Relaxed crystal structures

Co2Al4O9 (P-3c1), relaxed in r2SCAN:
{"group": "P-3c1", "cell": {"a": 4.762, "c": 13.004}, "sites": [["Al", "4d", "1/3", "2/3", 0.0204], ["Al", "4d", "1/3", "2/3", 0.3188], ["Co", "4c", 0, 0, 0.1536], ["O", "6f", 0.3088, 0, 0.25], ["O", "12g", 0.0275, 0.3654, 0.9164]]}

Co4Al2O9 (P-3c1), relaxed in r2SCAN:
{"group": "P-3c1", "cell": {"a": 4.756, "c": 12.986}, "sites": [["Co", "4d", "1/3", "2/3", 0.0131], ["Co", "4d", "1/3", "2/3", 0.3196], ["Al", "4c", 0, 0, 0.15], ["O", "6f", 0.3021, 0, 0.25], ["O", "12g", 0.0306, 0.3587, 0.9173]]}

Co4Cr2O9 (P-3c1), relaxed in r2SCAN:
{"group": "P-3c1", "cell": {"a": 4.824, "c": 13.154}, "sites": [["Co", "4d", "1/3", "2/3", 0.0135], ["Co", "4d", "1/3", "2/3", 0.3208], ["Cr", "4c", 0, 0, 0.1508], ["O", "6f", 0.3128, 0, 0.25], ["O", "12g", 0.0319, 0.3677, 0.9189]]}

Co4Rh2O9 (P-3c1), relaxed in r2SCAN:
{"group": "P-3c1", "cell": {"a": 4.891, "c": 13.225}, "sites": [["Co", "4d", "1/3", "2/3", 0.014], ["Co", "4d", "1/3", "2/3", 0.3207], ["Rh", "4c", 0, 0, 0.1488], ["O", "6f", 0.3178, 0, 0.25], ["O", "12g", 0.034, 0.3779, 0.9197]]}

Co4Ga2O9 (P-3c1), relaxed in r2SCAN:
{"group": "P-3c1", "cell": {"a": 4.84, "c": 13.103}, "sites": [["Co", "4d", "1/3", "2/3", 0.0132], ["Co", "4d", "1/3", "2/3", 0.3196], ["Ga", "4c", 0, 0, 0.1468], ["O", "6f", 0.3114, 0, 0.25], ["O", "12g", 0.033, 0.3696, 0.9188]]}

Co4Cr2O9 (P321), relaxed in r2SCAN:
{"group": "P321", "cell": {"a": 4.809, "c": 13.193}, "sites": [["Cr", "2c", 0, 0, 0.103], ["Cr", "2d", "1/3", "2/3", 0.074], ["Co", "2d", "1/3", "2/3", 0.2708], ["Co", "2d", "1/3", "2/3", 0.7546], ["Co", "2c", 0, 0, 0.4047], ["Co", "2d", "1/3", "2/3", 0.5657], ["O", "3e", 0.3076, 0, 0], ["O", "3f", 0.6986, 0, 0.5], ["O", "6g", 0.0295, 0.3641, 0.6614], ["O", "6g", 0.9756, 0.6367, 0.8243]]}

Co4Cr2O9 (Pbcn), relaxed in r2SCAN:
{"group": "Pbcn", "cell": {"a": 20.897, "b": 4.864, "c": 5.044}, "sites": [["Cr", "8d", 0.0373, 0.7495, 0.0354], ["Co", "8d", 0.3648, 0.7493, 0.0249], ["Co", "8d", 0.7026, 0.749, 0.0444], ["O", "8d", 0.2819, 0.6072, 0.0966], ["O", "8d", 0.6193, 0.6055, 0.1208], ["O", "8d", 0.9468, 0.6132, 0.0992], ["O", "4c", 0, 0.0548, 0.25], ["O", "8d", 0.3318, 0.0529, 0.2394]]}
